Relaxed surfaces of GeV2O5 (Cmcm)

Miller indices refer to the conventional cell with roughly a = 3.7 Å, b = 9.7 Å, c = 9.6 Å. A slab's termination, or an adsorbate's site, needn't be the most stable one. Unless it was free, the lattice is the bulk crystal's, which may come from another functional.

A (110) slab (12 Ge, 60 O and 24 V atoms), relaxed in r2SCAN:
96
Lattice="9.7096 0 0 0 10.4728 0 0 0 23.5836" pbc="T T F"
O 0.895 1.415 7.315
O 3.96 1.416 7.315
O 0.895 6.652 7.315
O 3.96 6.652 7.315
O 7.282 1.86 7.582
O 7.282 7.096 7.582
Ge 2.427 2.348 7.948
V 5.482 2.706 7.884
V 9.082 2.706 7.884
Ge 2.427 7.585 7.948
V 5.482 7.943 7.884
V 9.082 7.943 7.884
O 1.154 3.631 8.173
O 3.701 3.631 8.173
O 1.154 8.867 8.173
O 3.701 8.867 8.173
O 5.976 4.534 8.278
O 8.588 4.534 8.278
O 5.976 9.771 8.278
O 8.588 9.771 8.278
V 0.64 0.122 8.755
V 4.215 0.122 8.755
V 0.64 5.358 8.755
V 4.215 5.358 8.755
Ge 7.282 0.454 8.867
Ge 7.282 5.69 8.867
O 2.427 1.169 9.349
O 2.427 6.405 9.349
O 5.616 1.521 9.401
O 8.948 1.521 9.401
O 5.616 6.758 9.401
O 8.948 6.758 9.401
O 0.849 5.097 10.741
O 4.006 5.097 10.741
O 0.849 10.333 10.741
O 4.006 10.333 10.741
O 7.282 0.247 10.819
O 7.282 5.484 10.819
Ge 2.427 0.944 11.261
V 5.481 1.339 11.327
V 9.083 1.339 11.327
Ge 2.427 6.181 11.261
V 5.482 6.576 11.327
V 9.083 6.576 11.327
O 1.139 2.153 11.713
O 3.715 2.153 11.713
O 1.139 7.389 11.713
O 3.715 7.389 11.713
O 5.994 3.073 11.87
O 8.57 3.073 11.87
O 5.994 8.309 11.87
O 8.57 8.309 11.87
V 0.627 3.886 12.256
V 4.228 3.886 12.256
Ge 7.282 4.282 12.322
V 0.627 9.123 12.256
V 4.228 9.123 12.256
Ge 7.282 9.518 12.322
O 5.703 0.129 12.843
O 8.861 0.129 12.843
O 2.427 4.978 12.764
O 5.703 5.365 12.843
O 8.861 5.365 12.843
O 2.427 10.215 12.764
O 0.761 3.704 14.182
O 4.093 3.704 14.182
O 7.282 4.057 14.235
O 0.761 8.941 14.182
O 4.093 8.941 14.182
O 7.282 9.293 14.235
Ge 2.427 4.772 14.717
Ge 2.427 10.008 14.717
V 5.495 5.104 14.829
V 9.07 5.104 14.829
V 5.495 10.34 14.829
V 9.07 10.34 14.829
O 1.121 0.692 15.305
O 3.734 0.692 15.305
O 1.121 5.928 15.305
O 3.734 5.928 15.305
O 6.008 1.595 15.411
O 8.556 1.595 15.411
O 6.008 6.831 15.411
O 8.556 6.831 15.411
Ge 7.282 2.877 15.636
Ge 7.282 8.114 15.636
V 0.627 2.519 15.7
V 4.228 2.519 15.7
V 0.627 7.756 15.7
V 4.228 7.756 15.7
O 2.427 3.366 16.001
O 2.427 8.602 16.001
O 5.75 3.81 16.268
O 8.814 3.81 16.268
O 5.75 9.047 16.268
O 8.814 9.047 16.268

A (100) slab (12 Ge, 60 O and 24 V atoms), relaxed in r2SCAN:
96
Lattice="9.7096 0 0 0 9.7949 0 0 0 23.8261" pbc="T T F"
O 5.995 0.399 7.103
O 8.569 0.399 7.103
O 1.14 9.396 7.103
O 3.714 9.396 7.103
O 5.765 2.787 7.244
O 8.8 2.787 7.244
O 0.91 7.008 7.244
O 3.945 7.008 7.244
V 0.628 1.439 7.291
V 4.227 1.439 7.292
O 2.427 2.32 7.346
O 7.282 7.475 7.346
V 5.482 8.356 7.292
V 9.082 8.356 7.291
Ge 7.282 1.665 7.463
Ge 2.427 8.13 7.463
O 1.127 4.401 9.027
O 3.728 4.401 9.027
O 5.981 5.394 9.027
O 8.583 5.394 9.027
Ge 2.428 3.114 9.09
V 5.497 3.51 9.054
V 9.068 3.51 9.055
V 0.642 6.285 9.055
V 4.213 6.285 9.054
Ge 7.282 6.681 9.09
O 0.752 1.922 9.153
O 4.103 1.922 9.153
O 7.282 2.247 9.199
O 2.427 7.548 9.199
O 5.606 7.873 9.153
O 8.958 7.873 9.153
O 2.427 2.551 10.949
O 7.282 7.244 10.949
O 5.996 0.462 11.039
O 8.569 0.462 11.039
V 0.628 1.356 11.005
V 4.228 1.356 11.006
Ge 7.282 1.757 11.049
O 5.703 2.962 10.971
O 8.861 2.962 10.971
O 0.848 6.833 10.971
O 4.006 6.833 10.971
Ge 2.427 8.038 11.049
V 5.482 8.439 11.006
V 9.082 8.439 11.005
O 1.141 9.333 11.039
O 3.714 9.333 11.039
Ge 2.427 3.141 12.777
V 5.482 3.541 12.821
V 9.082 3.541 12.82
O 1.141 4.436 12.787
O 3.714 4.436 12.787
O 5.996 5.359 12.787
O 8.568 5.359 12.787
V 0.627 6.254 12.82
V 4.227 6.254 12.821
Ge 7.282 6.654 12.777
O 0.849 1.936 12.855
O 4.006 1.936 12.855
O 7.282 2.346 12.877
O 2.427 7.449 12.877
O 5.703 7.859 12.855
O 8.861 7.859 12.855
O 2.427 2.651 14.627
O 7.282 7.144 14.627
Ge 7.282 1.783 14.736
O 5.606 2.975 14.673
O 8.958 2.975 14.673
O 0.751 6.82 14.673
O 4.103 6.82 14.673
Ge 2.427 8.012 14.736
O 5.982 0.496 14.799
O 8.583 0.496 14.799
V 0.642 1.387 14.772
V 4.213 1.387 14.772
V 5.497 8.408 14.772
V 9.067 8.408 14.772
O 1.127 9.299 14.799
O 3.728 9.299 14.799
Ge 2.427 3.232 16.363
Ge 7.282 6.563 16.363
O 7.282 2.578 16.48
V 5.483 3.458 16.535
V 9.082 3.458 16.535
V 0.628 6.336 16.535
V 4.227 6.337 16.535
O 2.427 7.217 16.48
O 0.91 2.111 16.582
O 3.945 2.111 16.582
O 5.764 7.684 16.582
O 8.8 7.684 16.582
O 1.14 4.498 16.723
O 3.715 4.498 16.723
O 5.995 5.297 16.723
O 8.569 5.297 16.723

A (001) slab (8 Ge, 40 O and 16 V atoms, net moment 2 μB), relaxed in r2SCAN:
64
Lattice="3.7065 0 0 0 9.7949 0 0 0 33.9791" pbc="T T F"
Ge 0 1.636 7.074
O 1.853 2.419 7.611
O 1.853 5.201 8.526
O 0 0.483 8.555
V 1.853 3.613 9.024
O 1.853 8.006 9.036
O 0 3.162 9.22
V 0 8.491 9.193
V 0 1.432 10.318
V 1.853 6.253 10.253
O 0 6.827 10.516
O 1.853 1.929 10.598
O 1.853 4.448 10.866
O 0 9.333 10.862
Ge 1.853 3.141 12.129
O 1.853 7.421 12.102
Ge 0 8 12.14
O 0 2.57 12.152
O 1.853 4.412 13.438
O 0 9.304 13.418
O 1.853 1.927 13.734
O 0 6.818 13.724
V 0 1.345 13.922
V 1.853 6.234 13.926
V 1.853 3.513 15.201
V 0 8.415 15.197
O 0 2.933 15.401
O 1.853 7.831 15.394
O 0 0.445 15.694
O 1.853 5.343 15.703
Ge 0 1.734 16.988
O 1.853 2.309 16.992
Ge 1.853 6.632 16.991
O 0 7.207 16.987
O 0 0.445 18.276
O 1.853 5.343 18.285
O 0 2.934 18.585
O 1.853 7.83 18.578
V 1.853 3.517 18.782
V 0 8.41 18.778
V 0 1.336 20.053
V 1.853 6.242 20.057
O 0 6.824 20.245
O 1.853 1.92 20.255
O 0 9.309 20.541
O 1.853 4.406 20.562
Ge 1.853 3.102 21.84
O 1.853 7.467 21.828
O 0 2.523 21.877
Ge 0 8.038 21.85
O 1.853 4.436 23.117
O 0 9.346 23.113
O 0 6.827 23.381
O 1.853 1.929 23.463
V 0 1.355 23.727
V 1.853 6.329 23.661
V 1.853 3.594 24.786
O 1.853 8.06 24.759
O 0 3.108 24.944
V 0 8.51 24.955
O 1.853 5.38 25.425
O 0 0.303 25.453
O 0 7.317 26.368
Ge 1.853 6.533 26.905

A (023) slab (16 Ge, 80 O and 32 V atoms), relaxed in r2SCAN:
128
Lattice="3.7065 0 0 0 35.2217 0 0 0 25.0707" pbc="T T F"
O 0 2.368 7.332
O 1.853 19.979 7.332
O 0 14.618 7.728
O 1.853 32.229 7.728
O 1.853 4.998 7.962
O 0 10.895 8.015
O 1.853 16.904 7.955
O 0 22.609 7.962
O 1.853 28.506 8.015
O 0 34.515 7.955
V 0 4.215 8.284
Ge 0 16.324 8.298
V 1.853 21.825 8.284
Ge 1.853 33.935 8.298
V 0 1.23 8.54
V 1.853 10.419 8.512
V 0 12.938 8.459
V 1.853 18.841 8.54
V 0 28.03 8.512
V 1.853 30.549 8.459
O 1.853 0.653 8.872
O 1.853 8.329 8.912
O 1.853 12.536 8.892
O 0 18.264 8.872
O 0 25.939 8.913
O 0 30.147 8.892
Ge 1.853 6.558 8.959
Ge 0 24.169 8.959
O 0 6.118 9.173
O 1.853 23.729 9.173
O 0 2.88 9.687
O 1.853 20.491 9.687
O 0 15.987 10.045
O 1.853 33.598 10.045
O 1.853 10.498 10.387
O 0 28.109 10.387
O 0 12.761 10.532
O 1.853 30.371 10.532
O 0 0.687 10.827
O 1.853 6.506 10.83
O 1.853 18.298 10.827
O 0 24.116 10.83
Ge 1.853 12.282 10.853
Ge 0 29.893 10.853
V 1.853 0.119 11.005
V 1.853 8.671 11.042
V 0 17.73 11.005
V 0 26.281 11.042
V 0 6.167 11.313
V 1.853 23.778 11.314
Ge 0 2.532 11.477
V 0 14.734 11.458
Ge 1.853 20.143 11.477
V 1.853 32.345 11.458
O 0 8.254 11.581
O 1.853 14.125 11.563
O 1.853 25.865 11.581
O 0 31.736 11.563
O 1.853 2.071 11.843
O 0 4.333 11.813
O 0 19.682 11.843
O 1.853 21.944 11.813
O 0 16.466 12.452
O 1.853 34.076 12.452
O 1.853 11.852 12.619
O 0 29.463 12.619
O 1.853 8.635 13.228
O 0 26.246 13.228
O 0 6.373 13.258
O 1.853 23.984 13.258
O 0 2.452 13.489
O 0 14.193 13.508
O 1.853 20.063 13.489
O 1.853 31.804 13.508
Ge 0 8.175 13.594
V 1.853 13.583 13.612
Ge 1.853 25.785 13.594
V 0 31.194 13.612
V 0 4.54 13.757
V 1.853 22.151 13.757
V 1.853 2.036 14.029
V 0 19.647 14.029
V 1.853 10.587 14.065
V 0 28.198 14.065
O 1.853 4.201 14.241
O 0 10.019 14.244
Ge 0 16.036 14.217
O 0 21.812 14.241
O 1.853 27.63 14.244
Ge 1.853 33.646 14.217
O 1.853 15.557 14.539
O 0 33.168 14.539
O 1.853 0.209 14.684
O 0 17.819 14.684
O 1.853 12.33 15.026
O 0 29.941 15.026
O 0 7.827 15.383
O 1.853 25.438 15.383
O 0 4.589 15.897
O 1.853 22.199 15.897
Ge 1.853 4.148 16.111
Ge 0 21.759 16.111
O 1.853 2.378 16.158
O 1.853 10.054 16.198
O 0 15.781 16.179
O 0 19.989 16.158
O 0 27.664 16.198
O 1.853 33.392 16.179
V 0 9.476 16.531
V 1.853 27.087 16.531
V 1.853 0.287 16.558
V 1.853 15.379 16.612
V 0 17.898 16.558
V 0 32.99 16.612
V 0 6.492 16.787
Ge 1.853 11.994 16.772
V 1.853 24.103 16.787
Ge 0 29.605 16.772
O 1.853 5.709 17.108
O 0 11.413 17.115
O 1.853 17.422 17.056
O 0 23.32 17.108
O 1.853 29.024 17.115
O 0 35.033 17.056
O 1.853 13.7 17.342
O 0 31.31 17.342
O 0 8.338 17.738
O 1.853 25.949 17.738
